Relaxed crystal structures

Cu2Ga2TeSe3 (C2), relaxed in r2SCAN:
{"group": "C2", "cell": {"a": 12.642, "b": 5.71, "c": 5.72, "beta": 116.42}, "sites": [["Cu", "4c", 0.1314, 0, 0.8698], ["Ga", "4c", 0.1283, 0.5239, 0.3885], ["Te", "2a", 0, 0.2515, 0], ["Se", "2b", 0, 0.7709, 0.5], ["Se", "4c", 0.2495, 0.2636, 0.7515]]}

Cu2Ga2SeS3 (C2), relaxed in r2SCAN:
{"group": "C2", "cell": {"a": 11.925, "b": 5.378, "c": 5.397, "beta": 116.66}, "sites": [["Cu", "4c", 0.1323, 0, 0.8681], ["Ga", "4c", 0.1268, 0.5197, 0.3825], ["Se", "2a", 0, 0.2556, 0], ["S", "2b", 0, 0.7651, 0.5], ["S", "4c", 0.2501, 0.2645, 0.7481]]}
